Relaxed crystal structures

HgCdTa2O7 (Imma), relaxed in HSE06:
{"group": "Imma", "cell": {"a": 7.449, "b": 7.305, "c": 10.433}, "sites": [["Hg", "4b", 0, 0, 0.5], ["Cd", "4d", 0.25, 0.25, 0.75], ["Ta", "4a", 0, 0, 0], ["Ta", "4c", 0.25, 0.25, 0.25], ["O", "4e", 0, 0.25, 0.9314], ["O", "4e", 0, 0.25, 0.3125], ["O", "16j", 0.188, 0.4439, 0.1267], ["O", "4e", 0, 0.25, 0.6205]]}

HgCd3Ta4O14 (R-3m), relaxed in HSE06:
{"group": "R-3m", "cell": {"a": 7.402, "c": 17.844}, "sites": [["Hg", "3b", 0, 0, 0.5], ["Cd", "9e", 0.5, 0, 0], ["Ta", "3a", 0, 0, 0], ["Ta", "9d", 0.5, 0, 0.5], ["O", "18h", 0.125, -0.125, 0.19], ["O", "18h", -0.1283, 0.1283, 0.0602], ["O", "6c", 0, 0, 0.3773]]}

Na6BiTaO8 (P2), relaxed in HSE06:
{"group": "P2", "cell": {"a": 5.827, "b": 6.646, "c": 5.548, "beta": 109.7}, "sites": [["Bi", "1a", 0, 0.14, 0], ["Ta", "1b", 0, 0.8598, 0.5], ["Na", "1a", 0, 0.6227, 0], ["Na", "1b", 0, 0.3811, 0.5], ["Na", "1c", 0.5, 0.8777, 0], ["Na", "1d", 0.5, 0.13, 0.5], ["Na", "1c", 0.5, 0.3839, 0], ["Na", "1d", 0.5, 0.6084, 0.5], ["O", "2e", 0.2013, 0.0994, 0.7506], ["O", "2e", 0.1973, 0.9023, 0.2643], ["O", "2e", 0.2346, 0.3504, 0.2187], ["O", "2e", 0.2235, 0.6725, 0.7015]]}

Li6BiTaO8 (P2), relaxed in HSE06:
{"group": "P2", "cell": {"a": 5.137, "b": 6.185, "c": 5.169, "beta": 107.71}, "sites": [["Bi", "1a", 0, 0.145, 0], ["Ta", "1b", 0, 0.8335, 0.5], ["Li", "1a", 0, 0.6135, 0], ["Li", "1b", 0, 0.3724, 0.5], ["Li", "1c", 0.5, 0.8686, 0], ["Li", "1d", 0.5, 0.146, 0.5], ["Li", "1c", 0.5, 0.4335, 0], ["Li", "1d", 0.5, 0.5711, 0.5], ["O", "2e", 0.2284, 0.0944, 0.7374], ["O", "2e", 0.2236, 0.8855, 0.2518], ["O", "2e", 0.2502, 0.3692, 0.2353], ["O", "2e", 0.2417, 0.6344, 0.725]]}

HgCd3Ta4O14 (C2/m), relaxed in HSE06:
{"group": "C2/m", "cell": {"a": 12.837, "b": 7.365, "c": 7.339, "beta": 125.55}, "sites": [["Hg", "2a", 0, 0, 0], ["Cd", "2d", 0, 0.5, 0.5], ["Cd", "4f", 0.25, 0.25, 0.5], ["Ta", "2c", 0, 0, 0.5], ["Ta", "2b", 0, 0.5, 0], ["Ta", "4e", 0.25, 0.25, 0], ["O", "4i", 0.2524, 0, 0.0922], ["O", "4i", 0.4012, 0, 0.6573], ["O", "4i", 0.0949, 0, 0.3495], ["O", "8j", 0.3803, 0.1905, 0.9506], ["O", "8j", 0.1176, 0.1946, 0.6845]]}

HgCd3Ta4O14 (Pmna), relaxed in HSE06:
{"group": "Pmna", "cell": {"a": 7.404, "b": 7.327, "c": 10.412}, "sites": [["Hg", "2b", 0.5, 0, 0], ["Cd", "2c", 0.5, 0.5, 0], ["Cd", "4g", 0.25, 0.7613, 0.25], ["Ta", "2a", 0, 0, 0], ["Ta", "2d", 0, 0.5, 0], ["Ta", "4g", 0.25, 0.255, 0.25], ["O", "4h", 0, 0.2495, 0.9319], ["O", "4h", 0, 0.2661, 0.3148], ["O", "4h", 0, 0.2397, 0.6227], ["O", "8i", 0.1932, 0.4464, 0.1238], ["O", "8i", 0.1863, 0.0607, 0.128]]}
